Relaxed structures from a DFT study of an O vacancy in a stack of amorphous HfO2 between TiN(111) electrodes with 5.2 more O per nm²

They can include metastable forms and reference structures, such as a clean host or a free molecule. Learned potentials proposed many of the starting structures, and made any amorphous part.

A periodic cell (Hf53N45O117Ti60), relaxed in r2SCAN:
275
Lattice="10.79 0 0 0.415 10.782 0 -0.3295 0.1799 26.0816" pbc="T T T"
Ti 8.007 1.755 0.046
Ti 8.867 4.611 0.018
Ti 4.685 8.935 0.034
Ti 5.852 3.907 0.084
Ti 6.656 6.763 0.066
N 8.421 0.064 1.113
N 0.493 0.773 1.087
N 3.393 1.496 1.106
N 6.298 2.2 1.113
N 1.306 3.68 1.079
N 4.181 4.413 1.089
N 7.147 5.083 1.135
N 10.042 5.833 1.142
N 2.166 6.549 1.101
N 7.952 7.987 1.111
N 10.873 8.694 1.095
N 2.988 9.454 1.079
N 5.914 10.149 1.135
N 9.209 2.957 1.161
N 5.045 7.271 1.175
Ti 6.716 0.559 2.324
Ti 9.628 1.26 2.284
Ti 1.764 2 2.304
Ti 4.633 2.7 2.286
Ti 7.543 3.425 2.334
Ti 10.457 4.143 2.32
Ti 2.57 4.872 2.284
Ti 5.453 5.591 2.323
Ti 8.375 6.296 2.318
Ti 0.488 7.039 2.288
Ti 3.401 7.738 2.301
Ti 6.312 8.469 2.313
Ti 9.225 9.185 2.312
Ti 1.33 9.906 2.289
Ti 4.192 10.642 2.316
N 1.74 8.235 3.549
N 2.146 0.322 3.565
N 5.058 1.033 3.573
N 7.966 1.748 3.581
N 0.078 2.466 3.562
N 2.974 3.189 3.557
N 5.887 3.902 3.575
N 8.798 4.616 3.586
N 0.901 5.346 3.557
N 3.807 6.073 3.564
N 6.721 6.786 3.577
N 9.622 7.504 3.564
N 4.642 8.962 3.567
N 7.556 9.658 3.576
N 10.457 10.378 3.562
Ti 8.388 0.094 4.842
Ti 0.486 0.793 4.817
Ti 3.399 1.504 4.846
Ti 1.316 3.658 4.837
Ti 4.227 4.379 4.792
Ti 7.153 5.122 4.837
Ti 10.023 5.825 4.828
Ti 2.146 6.548 4.794
Ti 5.052 7.283 4.833
Ti 7.964 7.976 4.839
Ti 10.881 8.707 4.833
Ti 2.995 9.433 4.835
Ti 5.894 10.146 4.849
Ti 6.291 2.227 4.855
Ti 9.208 2.925 4.855
N 6.73 0.558 6.02
N 9.615 1.274 6.039
N 1.741 2.006 6.034
N 4.641 2.693 6.021
N 2.544 4.855 5.951
N 5.487 5.61 5.99
N 8.366 6.282 6.016
N 0.48 7.039 5.987
N 3.411 7.764 6.001
N 9.227 9.191 6.004
N 1.298 9.881 6.044
N 7.549 3.428 6.055
N 10.455 4.142 6.056
N 6.319 8.466 6.068
N 4.24 10.636 6.06
Ti 3.772 6.02 7.038
Ti 2.126 0.305 7.122
Ti 3.029 3.259 7.135
Ti 5.829 3.934 7.137
Ti 0.925 5.403 7.122
Ti 9.59 7.483 7.067
Ti 1.782 8.178 7.122
Ti 5.129 1.024 7.192
Ti 7.944 1.741 7.21
Ti 0.071 2.438 7.168
Ti 8.796 4.654 7.212
Ti 6.737 6.748 7.195
Ti 4.644 8.969 7.187
Ti 7.598 9.69 7.152
Ti 10.393 10.414 7.183
O 1.345 3.688 8.298
O 5.025 7.243 8.329
O 3.382 1.51 8.381
O 6.309 2.384 8.413
O 4.189 4.514 8.408
O 7.11 5.01 8.445
O 10.041 5.914 8.426
O 2.858 9.427 8.409
O 6.049 10.029 8.441
O 9.178 2.858 8.496
O 10.916 8.692 8.49
O 2.245 6.305 8.599
O 8.118 8.1 8.611
O 0.384 0.722 8.678
O 8.45 0.086 8.753
Hf 3.993 6.369 9.773
Hf 1.449 9.897 9.829
Hf 9.937 7.444 9.853
Hf 9.529 1.544 10.043
Hf 6.78 3.704 10.026
Hf 1.262 4.494 10.093
Hf 7.19 9.394 10.112
Hf 3.617 1.332 10.275
O 10.739 3.131 10.639
O 7.688 1.997 10.779
O 5.349 5.149 10.758
O 5.088 2.591 10.868
O 0.287 6.11 10.851
O 3.167 7.806 10.932
O 3.074 10.477 10.896
O 5.595 10.803 10.864
O 5.873 8.106 10.956
O 2.459 2.862 11.091
O 0.54 8.593 11.066
O 8.122 5.044 11.205
O 8.587 8.041 11.202
O 0.157 0.544 11.421
O 2.73 5.376 11.359
Hf 4.468 9.205 11.928
O 7.883 10.312 11.925
Hf 6.286 1.29 12.188
Hf 4.107 3.947 12.185
Hf 6.604 5.98 12.246
Hf 1.554 7.082 12.159
Hf 0.799 2.66 12.571
O 9.453 2.447 12.686
O 0.295 4.549 12.923
Hf 9.042 4.432 12.993
O 2.517 8.894 13.009
O 2.29 1.093 13.134
Hf 8.817 8.846 13.099
Hf 1.246 10.488 13.306
O 5.115 5.203 13.412
O 10.618 7.723 13.431
O 5.328 10.55 13.373
O 4.783 2.415 13.495
O 7.45 7.358 13.544
O 4.844 7.922 13.543
O 2.622 3.741 13.781
O 10.027 10.409 13.771
O 7.009 1.4 14.159
O 2.065 6.563 14.182
O 0.353 1.631 14.433
Hf 6.308 3.687 14.441
Hf 9.127 1.491 14.515
O 8.438 3.448 14.732
Hf 3.113 1.986 14.786
O 9.368 5.694 14.828
Hf 3.291 8.224 14.862
O 7.776 9.5 14.935
Hf 6.14 10.823 15.137
Hf 6.234 7.402 15.176
O 2.054 9.92 15.189
Hf 0.147 6.789 15.309
Hf 2.881 4.952 15.544
O 6.674 5.491 15.637
O 4.619 3.857 15.704
O 4.265 6.639 15.734
O 5.144 9.093 15.814
O 4.247 0.994 16.115
O 10.28 8.576 16.117
O 1.004 5.155 16.321
O 2.33 2.866 16.393
Hf 8.539 4.671 16.436
O 8.771 1.031 16.496
O 1.873 7.554 16.504
O 7 3.227 16.735
Hf 8.735 9.728 16.859
O 7.267 8.056 17.013
Hf 1.263 9.465 17.004
O 9.884 3.386 17.322
O 6.903 10.743 17.302
Hf 5.454 4.714 17.512
O 9.793 6.166 17.474
O 3.398 5.117 17.589
O 1.591 0.526 17.658
O 3.395 9.076 17.713
O 10.454 10.373 17.903
O 7.346 5.409 17.965
Hf 5.445 9.231 17.977
Hf 10.535 1.578 18.069
Hf 3.18 1.922 18.13
Hf 3.049 7.04 18.194
Hf 7.131 1.851 18.264
O 5.162 2.809 18.287
Hf 0.39 4.746 18.328
O 5.113 7.123 18.287
Hf 8.272 7.033 18.529
O 8.727 9.041 18.857
O 1.07 2.881 19.008
O 1.246 8.776 18.997
O 4.559 10.886 18.967
O 8.983 1.607 19.347
O 1.619 6.013 19.325
Hf 2.676 10.205 19.544
O 7.259 3.404 19.737
O 5.158 5.087 19.785
O 6.223 1.126 19.917
O 9.812 4.781 19.914
O 5.952 8.874 19.929
O 3.397 2.825 19.988
Hf 10.339 9.614 19.995
O 0.489 0.442 20.067
O 3.399 7.854 20.124
O 7.689 6.718 20.349
Hf 5.339 3.103 20.464
Hf 5.268 6.923 20.573
O 10.532 7.673 20.602
Hf 1.796 1.982 20.909
Hf 8.85 3.079 20.932
Hf 5.5 10.63 21.033
Hf 1.773 6.909 21.187
Hf 9.381 6.254 21.445
O 3.196 10.889 21.47
O -0.057 2.696 21.83
O 9.921 10.168 21.933
O 4.868 1.649 21.999
O 3.508 6.118 21.96
O 0.523 5.626 22.221
O 7.154 10.271 22.224
O 7.735 2.124 22.336
O 8.461 4.662 22.308
O 1.611 8.601 22.298
O 2.482 3.383 22.416
O 5.561 4.079 22.411
O 6.207 6.773 22.402
O 4.888 9.094 22.44
O 8.832 7.717 22.743
Hf 6.903 8.543 23.185
Hf 3.735 4.688 23.333
Hf 8.328 0.333 23.375
Hf 0.678 3.812 23.386
Hf 3.143 9.507 23.375
Hf 5.973 2.251 23.512
Hf 6.975 5.288 23.54
Hf 10.542 8.757 23.45
O 2.177 4.984 24.645
O 1.198 9.974 24.623
O 6.48 0.724 24.746
O 1.29 2.31 24.743
O 4.356 2.98 24.696
O 5.14 5.641 24.707
O 9.259 1.47 24.815
O 7.122 3.595 24.765
O 10.117 4.329 24.816
O 0.15 7.258 24.804
O 3.16 7.997 24.753
O 3.904 10.779 24.77
O 7.944 6.465 24.855
O 5.981 8.616 24.931
Ti 10.167 10.502 25.942
Ti 1.806 0.565 25.986
Ti 0.537 5.617 26.037
Ti 3.51 6.34 26.042
Ti 7.285 9.882 26.008
Ti 4.695 1.169 26.055
Ti 10.487 2.608 26.061
Ti 2.622 3.31 26.065
Ti 9.264 7.64 26.071
Ti 1.438 8.397 26.056
